Relaxed structures from a DFT study of an adlayer of chd on Ir(111)

They can include metastable forms and reference structures, such as a clean host or a free molecule. Learned potentials proposed many of the starting structures, and made any amorphous part.

A slab (C12H16Ir150), relaxed in rev-vdW-DF2 with the first 100 atoms held:
178
Lattice="13.643 0 0 -6.8215 11.8152 0 0 0 30" pbc="T T F"
Ir 1.364 0.788 6
Ir 4.093 0.788 6
Ir 6.821 0.788 6
Ir 9.55 0.788 6
Ir 12.279 0.788 6
Ir 0 3.151 6
Ir 2.729 3.151 6
Ir 5.457 3.151 6
Ir 8.186 3.151 6
Ir 10.914 3.151 6
Ir -1.364 5.514 6
Ir 1.364 5.514 6
Ir 4.093 5.514 6
Ir 6.822 5.514 6
Ir 9.55 5.514 6
Ir -2.729 7.877 6
Ir 0 7.877 6
Ir 2.729 7.877 6
Ir 5.457 7.877 6
Ir 8.186 7.877 6
Ir -4.093 10.24 6
Ir -1.364 10.24 6
Ir 1.364 10.24 6
Ir 4.093 10.24 6
Ir 6.822 10.24 6
Ir 0 0 8.228
Ir 2.729 0 8.228
Ir 5.457 0 8.228
Ir 8.186 0 8.228
Ir 10.914 0 8.228
Ir -1.364 2.363 8.228
Ir 1.364 2.363 8.228
Ir 4.093 2.363 8.228
Ir 6.822 2.363 8.228
Ir 9.55 2.363 8.228
Ir -2.729 4.726 8.228
Ir 0 4.726 8.228
Ir 2.729 4.726 8.228
Ir 5.457 4.726 8.228
Ir 8.186 4.726 8.228
Ir -4.093 7.089 8.228
Ir -1.364 7.089 8.228
Ir 1.364 7.089 8.228
Ir 4.093 7.089 8.228
Ir 6.821 7.089 8.228
Ir -5.457 9.452 8.228
Ir -2.729 9.452 8.228
Ir 0 9.452 8.228
Ir 2.729 9.452 8.228
Ir 5.457 9.452 8.228
Ir 0 1.575 10.456
Ir 2.729 1.575 10.456
Ir 5.457 1.575 10.456
Ir 8.186 1.575 10.456
Ir 10.914 1.575 10.456
Ir -1.364 3.938 10.456
Ir 1.364 3.938 10.456
Ir 4.093 3.938 10.456
Ir 6.822 3.938 10.456
Ir 9.55 3.938 10.456
Ir -2.729 6.301 10.456
Ir 0 6.301 10.456
Ir 2.729 6.301 10.456
Ir 5.457 6.301 10.456
Ir 8.186 6.301 10.456
Ir -4.093 8.665 10.456
Ir -1.364 8.665 10.456
Ir 1.364 8.665 10.456
Ir 4.093 8.665 10.456
Ir 6.821 8.665 10.456
Ir -5.457 11.027 10.456
Ir -2.729 11.027 10.456
Ir 0 11.027 10.456
Ir 2.729 11.027 10.456
Ir 5.457 11.027 10.456
Ir 1.364 0.788 12.684
Ir 4.093 0.788 12.684
Ir 6.821 0.788 12.684
Ir 9.55 0.788 12.684
Ir 12.279 0.788 12.684
Ir 0 3.151 12.684
Ir 2.729 3.151 12.684
Ir 5.457 3.151 12.684
Ir 8.186 3.151 12.684
Ir 10.914 3.151 12.684
Ir -1.364 5.514 12.684
Ir 1.364 5.514 12.684
Ir 4.093 5.514 12.684
Ir 6.822 5.514 12.684
Ir 9.55 5.514 12.684
Ir -2.729 7.877 12.684
Ir 0 7.877 12.684
Ir 2.729 7.877 12.684
Ir 5.457 7.877 12.684
Ir 8.186 7.877 12.684
Ir -4.093 10.24 12.684
Ir -1.364 10.24 12.684
Ir 1.364 10.24 12.684
Ir 4.093 10.24 12.684
Ir 6.822 10.24 12.684
Ir 2.735 0.01 14.909
Ir 5.453 0.026 14.924
Ir -1.36 2.364 14.896
Ir 1.377 2.36 14.905
Ir 4.098 2.359 14.932
Ir 6.81 2.357 14.907
Ir 9.549 2.366 14.895
Ir 0.004 4.725 14.897
Ir 2.747 4.718 14.908
Ir 5.455 4.724 14.926
Ir 8.178 4.736 14.913
Ir 10.91 4.729 14.888
Ir -1.367 7.089 14.895
Ir 1.374 7.082 14.899
Ir 4.113 7.079 14.908
Ir 6.825 7.091 14.932
Ir 9.533 7.087 14.908
Ir 2.738 9.443 14.903
Ir 5.468 9.443 14.912
Ir 8.168 9.438 14.93
Ir -2.739 9.456 14.915
Ir -0.004 9.452 14.895
Ir -6.814 11.812 14.885
Ir 1.363 11.814 14.886
Ir 4.093 11.814 14.893
Ir 6.857 3.91 17.046
Ir -0.021 1.575 17.076
Ir 8.216 1.558 17.069
Ir 10.915 1.578 17.084
Ir -1.37 3.944 17.078
Ir 9.573 3.926 17.075
Ir 1.331 3.965 17.057
Ir -2.718 6.297 17.076
Ir -0.008 6.308 17.084
Ir 2.722 6.303 17.081
Ir -4.076 8.661 17.079
Ir -1.356 8.659 17.082
Ir 1.363 8.659 17.084
Ir 4.06 8.678 17.064
Ir -2.733 11.006 17.077
Ir 0.027 10.999 17.069
Ir 2.731 11.028 17.078
Ir -5.463 11.062 17.074
Ir 5.448 11.058 17.068
Ir 2.685 1.589 17.183
Ir 4.054 3.929 17.171
Ir 5.476 6.288 17.169
Ir 8.201 6.264 17.189
Ir 5.5 1.536 17.274
Ir 6.821 8.721 17.27
C 2.844 2.199 19.231
C 3.973 3.198 19.196
C 7.591 6.103 19.235
C 6.152 6.559 19.196
C 5.303 2.571 19.277
C 6.01 8.022 19.277
H -4.357 8.67 19.265
H -2.641 11.242 19.254
C 5.487 1.159 19.427
C 7.127 8.903 19.427
H 1.897 2.706 19.476
H 6.153 3.229 19.494
H 7.649 5.032 19.487
H 5.005 8.414 19.481
H 6.496 0.838 19.702
H 6.881 9.935 19.698
H 3.846 4.096 19.822
H 5.44 5.999 19.825
C 4.372 0.285 19.958
C 8.447 8.396 19.965
H 2.213 0.359 20.191
C 3.074 1.047 20.205
H 9.489 6.506 20.205
C 8.458 6.891 20.214
H -4.954 8.946 20.893
H -2.103 11.605 20.883
H 3.114 1.488 21.223
H 8.052 6.7 21.228

A slab (C18H24Ir150), relaxed in rev-vdW-DF2 with the first 100 atoms held:
192
Lattice="13.643 0 0 -6.8215 11.8152 0 0 0 30" pbc="T T F"
Ir 1.364 0.788 6
Ir 4.093 0.788 6
Ir 6.821 0.788 6
Ir 9.55 0.788 6
Ir 12.279 0.788 6
Ir 0 3.151 6
Ir 2.729 3.151 6
Ir 5.457 3.151 6
Ir 8.186 3.151 6
Ir 10.914 3.151 6
Ir -1.364 5.514 6
Ir 1.364 5.514 6
Ir 4.093 5.514 6
Ir 6.822 5.514 6
Ir 9.55 5.514 6
Ir -2.729 7.877 6
Ir 0 7.877 6
Ir 2.729 7.877 6
Ir 5.457 7.877 6
Ir 8.186 7.877 6
Ir -4.093 10.24 6
Ir -1.364 10.24 6
Ir 1.364 10.24 6
Ir 4.093 10.24 6
Ir 6.822 10.24 6
Ir 0 0 8.228
Ir 2.729 0 8.228
Ir 5.457 0 8.228
Ir 8.186 0 8.228
Ir 10.914 0 8.228
Ir -1.364 2.363 8.228
Ir 1.364 2.363 8.228
Ir 4.093 2.363 8.228
Ir 6.822 2.363 8.228
Ir 9.55 2.363 8.228
Ir -2.729 4.726 8.228
Ir 0 4.726 8.228
Ir 2.729 4.726 8.228
Ir 5.457 4.726 8.228
Ir 8.186 4.726 8.228
Ir -4.093 7.089 8.228
Ir -1.364 7.089 8.228
Ir 1.364 7.089 8.228
Ir 4.093 7.089 8.228
Ir 6.821 7.089 8.228
Ir -5.457 9.452 8.228
Ir -2.729 9.452 8.228
Ir 0 9.452 8.228
Ir 2.729 9.452 8.228
Ir 5.457 9.452 8.228
Ir 0 1.575 10.456
Ir 2.729 1.575 10.456
Ir 5.457 1.575 10.456
Ir 8.186 1.575 10.456
Ir 10.914 1.575 10.456
Ir -1.364 3.938 10.456
Ir 1.364 3.938 10.456
Ir 4.093 3.938 10.456
Ir 6.822 3.938 10.456
Ir 9.55 3.938 10.456
Ir -2.729 6.301 10.456
Ir 0 6.301 10.456
Ir 2.729 6.301 10.456
Ir 5.457 6.301 10.456
Ir 8.186 6.301 10.456
Ir -4.093 8.665 10.456
Ir -1.364 8.665 10.456
Ir 1.364 8.665 10.456
Ir 4.093 8.665 10.456
Ir 6.821 8.665 10.456
Ir -5.457 11.027 10.456
Ir -2.729 11.027 10.456
Ir 0 11.027 10.456
Ir 2.729 11.027 10.456
Ir 5.457 11.027 10.456
Ir 1.364 0.788 12.684
Ir 4.093 0.788 12.684
Ir 6.821 0.788 12.684
Ir 9.55 0.788 12.684
Ir 12.279 0.788 12.684
Ir 0 3.151 12.684
Ir 2.729 3.151 12.684
Ir 5.457 3.151 12.684
Ir 8.186 3.151 12.684
Ir 10.914 3.151 12.684
Ir -1.364 5.514 12.684
Ir 1.364 5.514 12.684
Ir 4.093 5.514 12.684
Ir 6.822 5.514 12.684
Ir 9.55 5.514 12.684
Ir -2.729 7.877 12.684
Ir 0 7.877 12.684
Ir 2.729 7.877 12.684
Ir 5.457 7.877 12.684
Ir 8.186 7.877 12.684
Ir -4.093 10.24 12.684
Ir -1.364 10.24 12.684
Ir 1.364 10.24 12.684
Ir 4.093 10.24 12.684
Ir 6.822 10.24 12.684
Ir -0.004 0.007 14.895
Ir 2.73 -0.001 14.895
Ir 10.901 0 14.902
Ir -1.36 2.379 14.901
Ir 1.364 2.391 14.916
Ir 4.103 2.364 14.895
Ir 6.834 2.351 14.9
Ir 9.544 2.359 14.901
Ir -2.722 4.721 14.899
Ir 0.007 4.724 14.926
Ir 2.726 4.723 14.904
Ir 5.465 4.738 14.903
Ir 8.188 4.733 14.901
Ir -1.357 7.077 14.902
Ir 1.361 7.082 14.91
Ir 4.1 7.089 14.91
Ir 6.821 7.095 14.926
Ir 9.534 7.084 14.901
Ir -2.732 9.443 14.895
Ir 8.164 9.437 14.916
Ir 0.002 9.454 14.903
Ir 2.725 9.46 14.911
Ir 5.461 9.45 14.904
Ir -1.338 11.801 14.917
Ir 1.361 11.81 14.927
Ir 0.003 1.565 17.066
Ir 2.754 1.559 17.066
Ir 5.447 1.579 17.064
Ir 10.943 1.591 17.057
Ir 4.114 3.932 17.071
Ir 6.822 3.903 17.052
Ir 9.551 3.94 17.07
Ir -2.758 6.316 17.05
Ir 2.757 6.314 17.062
Ir -1.38 8.646 17.07
Ir 1.361 8.637 17.065
Ir -4.085 8.671 17.066
Ir 4.07 8.682 17.06
Ir -2.757 11.014 17.068
Ir 5.449 11.049 17.067
Ir -5.453 11.061 17.071
Ir 8.21 1.596 17.183
Ir -1.394 3.951 17.181
Ir -0.029 6.298 17.171
Ir 5.472 6.279 17.17
Ir 8.189 6.271 17.183
Ir 2.742 11.052 17.171
Ir 1.411 3.909 17.27
Ir 6.825 8.722 17.27
Ir -0.052 11.001 17.27
C 8.67 1.142 19.227
C -1.23 4.572 19.227
C -0.1 5.572 19.192
C 7.57 6.099 19.228
C 6.139 6.576 19.192
C 2.146 11.479 19.191
H 5.604 1.377 19.27
H 0.107 1.802 19.28
C 1.23 4.945 19.271
C 6.018 8.041 19.27
H -4.343 8.645 19.283
C 0.936 10.643 19.269
C 1.412 3.534 19.427
C 7.147 8.905 19.428
C -0.376 11.193 19.425
H 9.587 1.703 19.47
H 7.601 5.024 19.471
H -2.176 5.084 19.469
H 2.081 5.609 19.472
H 5.016 8.446 19.469
H 1.084 9.574 19.473
H 2.423 3.21 19.694
H 6.921 9.943 19.695
H -1.163 10.482 19.695
H 5.423 6.022 19.821
H -0.221 6.47 19.821
H 2.984 11.133 19.819
C 6.252 0.778 19.966
C 0.299 2.665 19.973
C 8.456 8.377 19.974
C 7.565 1.517 20.211
H 7.4 2.607 20.202
H 11.784 2.74 20.206
C -1 3.431 20.214
H 9.472 6.471 20.204
C 8.444 6.87 20.213
H 5.659 0.719 20.897
H 0.648 2.188 20.906
H -4.95 8.918 20.909
H 7.932 1.256 21.225
H -0.96 3.882 21.227
H 8.035 6.677 21.228

A slab (C18H24Ir150), relaxed in rev-vdW-DF2 with the first 100 atoms held:
192
Lattice="13.643 0 0 -6.8215 11.8152 0 0 0 30" pbc="T T F"
Ir 1.364 0.788 6
Ir 4.093 0.788 6
Ir 6.821 0.788 6
Ir 9.55 0.788 6
Ir 12.279 0.788 6
Ir 0 3.151 6
Ir 2.729 3.151 6
Ir 5.457 3.151 6
Ir 8.186 3.151 6
Ir 10.914 3.151 6
Ir -1.364 5.514 6
Ir 1.364 5.514 6
Ir 4.093 5.514 6
Ir 6.822 5.514 6
Ir 9.55 5.514 6
Ir -2.729 7.877 6
Ir 0 7.877 6
Ir 2.729 7.877 6
Ir 5.457 7.877 6
Ir 8.186 7.877 6
Ir -4.093 10.24 6
Ir -1.364 10.24 6
Ir 1.364 10.24 6
Ir 4.093 10.24 6
Ir 6.822 10.24 6
Ir 0 0 8.228
Ir 2.729 0 8.228
Ir 5.457 0 8.228
Ir 8.186 0 8.228
Ir 10.914 0 8.228
Ir -1.364 2.363 8.228
Ir 1.364 2.363 8.228
Ir 4.093 2.363 8.228
Ir 6.822 2.363 8.228
Ir 9.55 2.363 8.228
Ir -2.729 4.726 8.228
Ir 0 4.726 8.228
Ir 2.729 4.726 8.228
Ir 5.457 4.726 8.228
Ir 8.186 4.726 8.228
Ir -4.093 7.089 8.228
Ir -1.364 7.089 8.228
Ir 1.364 7.089 8.228
Ir 4.093 7.089 8.228
Ir 6.821 7.089 8.228
Ir -5.457 9.452 8.228
Ir -2.729 9.452 8.228
Ir 0 9.452 8.228
Ir 2.729 9.452 8.228
Ir 5.457 9.452 8.228
Ir 0 1.575 10.456
Ir 2.729 1.575 10.456
Ir 5.457 1.575 10.456
Ir 8.186 1.575 10.456
Ir 10.914 1.575 10.456
Ir -1.364 3.938 10.456
Ir 1.364 3.938 10.456
Ir 4.093 3.938 10.456
Ir 6.822 3.938 10.456
Ir 9.55 3.938 10.456
Ir -2.729 6.301 10.456
Ir 0 6.301 10.456
Ir 2.729 6.301 10.456
Ir 5.457 6.301 10.456
Ir 8.186 6.301 10.456
Ir -4.093 8.665 10.456
Ir -1.364 8.665 10.456
Ir 1.364 8.665 10.456
Ir 4.093 8.665 10.456
Ir 6.821 8.665 10.456
Ir -5.457 11.027 10.456
Ir -2.729 11.027 10.456
Ir 0 11.027 10.456
Ir 2.729 11.027 10.456
Ir 5.457 11.027 10.456
Ir 1.364 0.788 12.684
Ir 4.093 0.788 12.684
Ir 6.821 0.788 12.684
Ir 9.55 0.788 12.684
Ir 12.279 0.788 12.684
Ir 0 3.151 12.684
Ir 2.729 3.151 12.684
Ir 5.457 3.151 12.684
Ir 8.186 3.151 12.684
Ir 10.914 3.151 12.684
Ir -1.364 5.514 12.684
Ir 1.364 5.514 12.684
Ir 4.093 5.514 12.684
Ir 6.822 5.514 12.684
Ir 9.55 5.514 12.684
Ir -2.729 7.877 12.684
Ir 0 7.877 12.684
Ir 2.729 7.877 12.684
Ir 5.457 7.877 12.684
Ir 8.186 7.877 12.684
Ir -4.093 10.24 12.684
Ir -1.364 10.24 12.684
Ir 1.364 10.24 12.684
Ir 4.093 10.24 12.684
Ir 6.822 10.24 12.684
Ir -0.006 0.01 14.906
Ir 2.726 0.01 14.9
Ir 8.18 0.005 14.926
Ir -1.348 2.349 14.929
Ir 1.36 2.361 14.925
Ir 4.088 2.355 14.909
Ir 6.846 2.351 14.924
Ir 9.544 2.358 14.901
Ir -2.719 4.734 14.908
Ir 0.008 4.713 14.897
Ir 2.723 4.717 14.9
Ir 5.464 4.726 14.892
Ir 8.195 4.734 14.892
Ir -4.087 7.096 14.923
Ir -1.375 7.083 14.908
Ir 1.36 7.083 14.891
Ir 4.096 7.087 14.895
Ir 6.839 7.089 14.899
Ir -2.744 9.442 14.923
Ir 5.459 9.45 14.895
Ir -5.447 9.455 14.916
Ir -0.006 9.456 14.912
Ir 2.723 9.463 14.9
Ir -1.354 11.81 14.905
Ir 4.081 11.813 14.894
Ir 10.908 1.574 17.05
Ir 9.554 3.927 17.043
Ir 5.443 1.583 17.068
Ir -1.358 3.946 17.064
Ir 4.131 3.962 17.053
Ir 6.816 3.973 17.069
Ir 0.009 6.294 17.069
Ir 2.738 6.312 17.079
Ir 5.454 6.308 17.079
Ir 1.37 8.62 17.055
Ir -1.36 8.65 17.073
Ir 4.093 8.659 17.078
Ir 6.785 8.677 17.058
Ir -5.468 11.023 17.054
Ir 5.434 11.002 17.068
Ir -2.721 11.056 17.067
Ir 2.743 1.605 17.172
Ir 1.396 3.968 17.18
Ir -2.721 6.269 17.191
Ir 8.201 6.284 17.162
Ir -0.013 10.987 17.183
Ir 2.707 10.996 17.17
Ir -0.05 1.55 17.286
Ir 8.174 1.622 17.282
Ir -4.094 8.719 17.278
C 2.156 2.042 19.191
C 1.855 3.521 19.226
C -3.35 6.086 19.23
C 8.863 6.564 19.19
C 0.598 10.818 19.229
C 2.03 11.291 19.194
C 8.979 0.94 19.276
C 0.946 1.206 19.275
H 5.701 1.558 19.272
H -1.204 3.753 19.262
C 8.742 8.03 19.273
H -1.618 8.614 19.279
C -0.368 1.753 19.435
C 7.853 1.809 19.431
C -3.769 8.891 19.433
H 1.092 0.138 19.487
H 9.98 1.342 19.482
H 2.769 4.086 19.467
H 10.319 5.009 19.47
H 7.742 8.433 19.478
H 0.568 9.744 19.477
H 12.498 1.035 19.718
H 8.082 2.845 19.702
H -3.992 9.926 19.71
H 2.993 1.701 19.823
H 8.141 6.011 19.813
H 2.747 10.727 19.812
C 6.539 1.287 19.971
C -0.563 3.156 19.97
C -2.461 8.358 19.979
C 0.751 3.896 20.212
H 0.59 4.985 20.202
H -1.451 6.452 20.216
C -2.478 6.851 20.222
H -1.31 11.204 20.19
C -0.279 11.594 20.21
H 6.297 1.829 20.904
H -1.159 3.107 20.9
H -2.215 8.898 20.911
H 1.119 3.634 21.226
H -2.892 6.662 21.235
H 0.119 11.398 21.227

A slab (C18H24Ir150), relaxed in rev-vdW-DF2 with the first 100 atoms held:
192
Lattice="13.643 0 0 -6.8215 11.8152 0 0 0 30" pbc="T T F"
Ir 1.364 0.788 6
Ir 4.093 0.788 6
Ir 6.821 0.788 6
Ir 9.55 0.788 6
Ir 12.279 0.788 6
Ir 0 3.151 6
Ir 2.729 3.151 6
Ir 5.457 3.151 6
Ir 8.186 3.151 6
Ir 10.914 3.151 6
Ir -1.364 5.514 6
Ir 1.364 5.514 6
Ir 4.093 5.514 6
Ir 6.822 5.514 6
Ir 9.55 5.514 6
Ir -2.729 7.877 6
Ir 0 7.877 6
Ir 2.729 7.877 6
Ir 5.457 7.877 6
Ir 8.186 7.877 6
Ir -4.093 10.24 6
Ir -1.364 10.24 6
Ir 1.364 10.24 6
Ir 4.093 10.24 6
Ir 6.822 10.24 6
Ir 0 0 8.228
Ir 2.729 0 8.228
Ir 5.457 0 8.228
Ir 8.186 0 8.228
Ir 10.914 0 8.228
Ir -1.364 2.363 8.228
Ir 1.364 2.363 8.228
Ir 4.093 2.363 8.228
Ir 6.822 2.363 8.228
Ir 9.55 2.363 8.228
Ir -2.729 4.726 8.228
Ir 0 4.726 8.228
Ir 2.729 4.726 8.228
Ir 5.457 4.726 8.228
Ir 8.186 4.726 8.228
Ir -4.093 7.089 8.228
Ir -1.364 7.089 8.228
Ir 1.364 7.089 8.228
Ir 4.093 7.089 8.228
Ir 6.821 7.089 8.228
Ir -5.457 9.452 8.228
Ir -2.729 9.452 8.228
Ir 0 9.452 8.228
Ir 2.729 9.452 8.228
Ir 5.457 9.452 8.228
Ir 0 1.575 10.456
Ir 2.729 1.575 10.456
Ir 5.457 1.575 10.456
Ir 8.186 1.575 10.456
Ir 10.914 1.575 10.456
Ir -1.364 3.938 10.456
Ir 1.364 3.938 10.456
Ir 4.093 3.938 10.456
Ir 6.822 3.938 10.456
Ir 9.55 3.938 10.456
Ir -2.729 6.301 10.456
Ir 0 6.301 10.456
Ir 2.729 6.301 10.456
Ir 5.457 6.301 10.456
Ir 8.186 6.301 10.456
Ir -4.093 8.665 10.456
Ir -1.364 8.665 10.456
Ir 1.364 8.665 10.456
Ir 4.093 8.665 10.456
Ir 6.821 8.665 10.456
Ir -5.457 11.027 10.456
Ir -2.729 11.027 10.456
Ir 0 11.027 10.456
Ir 2.729 11.027 10.456
Ir 5.457 11.027 10.456
Ir 1.364 0.788 12.684
Ir 4.093 0.788 12.684
Ir 6.821 0.788 12.684
Ir 9.55 0.788 12.684
Ir 12.279 0.788 12.684
Ir 0 3.151 12.684
Ir 2.729 3.151 12.684
Ir 5.457 3.151 12.684
Ir 8.186 3.151 12.684
Ir 10.914 3.151 12.684
Ir -1.364 5.514 12.684
Ir 1.364 5.514 12.684
Ir 4.093 5.514 12.684
Ir 6.822 5.514 12.684
Ir 9.55 5.514 12.684
Ir -2.729 7.877 12.684
Ir 0 7.877 12.684
Ir 2.729 7.877 12.684
Ir 5.457 7.877 12.684
Ir 8.186 7.877 12.684
Ir -4.093 10.24 12.684
Ir -1.364 10.24 12.684
Ir 1.364 10.24 12.684
Ir 4.093 10.24 12.684
Ir 6.822 10.24 12.684
Ir 0.007 0.003 14.91
Ir 8.19 0.004 14.888
Ir 10.924 0.008 14.892
Ir -1.358 2.37 14.924
Ir 1.353 2.356 14.909
Ir 4.088 2.357 14.892
Ir 6.823 2.361 14.896
Ir 9.569 2.362 14.898
Ir -2.716 4.729 14.915
Ir -0.015 4.716 14.925
Ir 2.723 4.731 14.912
Ir 5.453 4.737 14.901
Ir 8.188 4.723 14.893
Ir -4.099 7.098 14.906
Ir -1.367 7.098 14.899
Ir 1.374 7.087 14.902
Ir 4.093 7.094 14.925
Ir 6.81 7.086 14.896
Ir -5.442 9.435 14.932
Ir -2.738 9.449 14.925
Ir -0.007 9.446 14.907
Ir 5.439 9.435 14.92
Ir 2.74 9.45 14.906
Ir -4.087 11.802 14.897
Ir -1.372 11.804 14.901
Ir 5.46 11.02 17.046
Ir 2.735 1.564 17.07
Ir 5.463 1.588 17.079
Ir 8.184 1.581 17.079
Ir 1.377 3.932 17.076
Ir 4.092 3.894 17.054
Ir 6.829 3.923 17.076
Ir 9.517 3.951 17.057
Ir -2.737 6.295 17.053
Ir 0.007 6.331 17.069
Ir 8.162 6.276 17.067
Ir 6.806 8.649 17.062
Ir 1.34 8.687 17.058
Ir -5.452 11.03 17.067
Ir 0.037 11.056 17.052
Ir 2.722 11.059 17.067
Ir 0.008 1.544 17.19
Ir 10.929 1.557 17.164
Ir 2.738 6.269 17.16
Ir 5.458 6.262 17.186
Ir -1.343 8.696 17.164
Ir -2.701 11.057 17.181
Ir -1.362 3.993 17.278
Ir -4.139 8.637 17.285
Ir 4.075 8.708 17.273
C -0.618 1.364 19.231
C 11.595 1.842 19.191
C 4.829 6.098 19.23
C 3.389 6.55 19.187
C -1.902 9.138 19.186
C -2.225 10.611 19.224
C 11.474 3.307 19.272
H 1.116 3.896 19.282
C 3.238 8.012 19.263
C -3.095 8.284 19.272
H 6.485 8.681 19.274
H -5.291 10.79 19.294
C -1.038 4.169 19.43
C -4.415 8.808 19.441
C 4.346 8.9 19.431
H 13.053 0.288 19.473
H 10.473 3.711 19.476
H 4.88 5.025 19.478
H -2.933 7.216 19.472
H 2.227 8.399 19.453
H -1.318 11.19 19.46
H -1.261 5.204 19.708
H 8.475 8.072 19.734
H 4.093 9.93 19.702
H 10.872 1.29 19.814
H 2.68 5.985 19.814
H -1.054 8.806 19.806
C 0.271 3.638 19.978
C 5.663 8.396 19.982
C -4.63 10.204 19.989
H 3.315 0.238 20.21
H 1.282 1.733 20.216
C 0.255 2.131 20.222
H 6.715 6.505 20.218
C 5.681 6.888 20.221
C -3.327 10.966 20.219
H 0.512 4.18 20.911
H 5.896 8.941 20.915
H -5.21 10.136 20.929
H -0.159 1.943 21.235
H 5.269 6.689 21.232
H -2.945 10.711 21.229

A slab (C18H24Ir150), relaxed in rev-vdW-DF2 with the first 100 atoms held:
192
Lattice="13.643 0 0 -6.8215 11.8152 0 0 0 30" pbc="T T F"
Ir 1.364 0.788 6
Ir 4.093 0.788 6
Ir 6.821 0.788 6
Ir 9.55 0.788 6
Ir 12.279 0.788 6
Ir 0 3.151 6
Ir 2.729 3.151 6
Ir 5.457 3.151 6
Ir 8.186 3.151 6
Ir 10.914 3.151 6
Ir -1.364 5.514 6
Ir 1.364 5.514 6
Ir 4.093 5.514 6
Ir 6.822 5.514 6
Ir 9.55 5.514 6
Ir -2.729 7.877 6
Ir 0 7.877 6
Ir 2.729 7.877 6
Ir 5.457 7.877 6
Ir 8.186 7.877 6
Ir -4.093 10.24 6
Ir -1.364 10.24 6
Ir 1.364 10.24 6
Ir 4.093 10.24 6
Ir 6.822 10.24 6
Ir 0 0 8.228
Ir 2.729 0 8.228
Ir 5.457 0 8.228
Ir 8.186 0 8.228
Ir 10.914 0 8.228
Ir -1.364 2.363 8.228
Ir 1.364 2.363 8.228
Ir 4.093 2.363 8.228
Ir 6.822 2.363 8.228
Ir 9.55 2.363 8.228
Ir -2.729 4.726 8.228
Ir 0 4.726 8.228
Ir 2.729 4.726 8.228
Ir 5.457 4.726 8.228
Ir 8.186 4.726 8.228
Ir -4.093 7.089 8.228
Ir -1.364 7.089 8.228
Ir 1.364 7.089 8.228
Ir 4.093 7.089 8.228
Ir 6.821 7.089 8.228
Ir -5.457 9.452 8.228
Ir -2.729 9.452 8.228
Ir 0 9.452 8.228
Ir 2.729 9.452 8.228
Ir 5.457 9.452 8.228
Ir 0 1.575 10.456
Ir 2.729 1.575 10.456
Ir 5.457 1.575 10.456
Ir 8.186 1.575 10.456
Ir 10.914 1.575 10.456
Ir -1.364 3.938 10.456
Ir 1.364 3.938 10.456
Ir 4.093 3.938 10.456
Ir 6.822 3.938 10.456
Ir 9.55 3.938 10.456
Ir -2.729 6.301 10.456
Ir 0 6.301 10.456
Ir 2.729 6.301 10.456
Ir 5.457 6.301 10.456
Ir 8.186 6.301 10.456
Ir -4.093 8.665 10.456
Ir -1.364 8.665 10.456
Ir 1.364 8.665 10.456
Ir 4.093 8.665 10.456
Ir 6.821 8.665 10.456
Ir -5.457 11.027 10.456
Ir -2.729 11.027 10.456
Ir 0 11.027 10.456
Ir 2.729 11.027 10.456
Ir 5.457 11.027 10.456
Ir 1.364 0.788 12.684
Ir 4.093 0.788 12.684
Ir 6.821 0.788 12.684
Ir 9.55 0.788 12.684
Ir 12.279 0.788 12.684
Ir 0 3.151 12.684
Ir 2.729 3.151 12.684
Ir 5.457 3.151 12.684
Ir 8.186 3.151 12.684
Ir 10.914 3.151 12.684
Ir -1.364 5.514 12.684
Ir 1.364 5.514 12.684
Ir 4.093 5.514 12.684
Ir 6.822 5.514 12.684
Ir 9.55 5.514 12.684
Ir -2.729 7.877 12.684
Ir 0 7.877 12.684
Ir 2.729 7.877 12.684
Ir 5.457 7.877 12.684
Ir 8.186 7.877 12.684
Ir -4.093 10.24 12.684
Ir -1.364 10.24 12.684
Ir 1.364 10.24 12.684
Ir 4.093 10.24 12.684
Ir 6.822 10.24 12.684
Ir -1.354 2.373 14.903
Ir 1.366 2.368 14.9
Ir 4.1 2.355 14.894
Ir 6.838 2.351 14.9
Ir 9.552 2.354 14.9
Ir -2.716 4.722 14.905
Ir 0.006 4.726 14.927
Ir 2.707 4.713 14.918
Ir 5.458 4.721 14.893
Ir 8.192 4.728 14.897
Ir -4.1 7.103 14.9
Ir -1.36 7.081 14.901
Ir 1.353 7.084 14.909
Ir 4.086 7.09 14.898
Ir 6.82 7.099 14.902
Ir -2.737 9.447 14.895
Ir 5.474 9.444 14.919
Ir -0.001 9.458 14.905
Ir 2.723 9.465 14.907
Ir 8.177 9.452 14.926
Ir -6.813 11.81 14.909
Ir -4.1 11.805 14.901
Ir -1.339 11.804 14.918
Ir 1.362 11.812 14.928
Ir 4.091 11.812 14.913
Ir -2.722 11.033 17.045
Ir 0.012 1.546 17.058
Ir 2.754 1.574 17.065
Ir 5.457 1.591 17.064
Ir 10.942 1.595 17.06
Ir 4.122 3.929 17.069
Ir 6.825 3.938 17.076
Ir 9.552 3.95 17.075
Ir -2.761 6.313 17.055
Ir 2.737 6.312 17.069
Ir 5.437 6.277 17.072
Ir 8.173 6.266 17.057
Ir 1.36 8.636 17.064
Ir -1.387 8.654 17.065
Ir 4.07 8.655 17.068
Ir 5.452 11.036 17.069
Ir 8.217 1.603 17.179
Ir -1.377 3.965 17.168
Ir -0.029 6.323 17.185
Ir -4.085 8.684 17.167
Ir -5.435 11.05 17.194
Ir 2.746 11.053 17.172
Ir 1.411 3.915 17.269
Ir 6.769 8.632 17.271
Ir -0.035 11.004 17.276
C 8.679 1.155 19.226
C -0.794 4.389 19.19
C -0.487 5.865 19.231
C -4.672 9.107 19.188
C -4.972 10.585 19.234
C 2.157 11.493 19.191
H 5.611 1.386 19.272
C 0.41 3.545 19.266
H 2.578 6.079 19.29
C 7.763 8.268 19.266
C 0.948 10.655 19.271
H 5.618 10.82 19.276
C 1.726 4.083 19.426
C 6.45 8.815 19.426
C -0.365 11.202 19.429
H 9.594 1.72 19.467
H 0.254 2.475 19.461
H -1.4 6.432 19.473
H 7.912 7.199 19.467
H 1.099 9.588 19.478
H -4.055 11.149 19.477
H 2.506 3.364 19.694
H 5.667 8.1 19.698
H -1.147 10.487 19.704
H -1.635 4.046 19.814
H -3.834 8.757 19.814
H 2.993 11.149 19.824
C 6.26 0.788 19.968
C 1.927 5.478 19.98
C 6.256 10.212 19.975
H 0.587 0.218 20.247
C 7.573 1.531 20.209
H 7.405 2.62 20.196
C 0.616 6.22 20.225
H 0.787 7.309 20.236
C -6.072 10.944 20.23
H 5.67 0.73 20.901
H 2.515 5.407 20.913
H 5.659 10.15 20.904
H 7.941 1.272 21.223
H 0.241 5.947 21.234
H -5.702 10.66 21.238
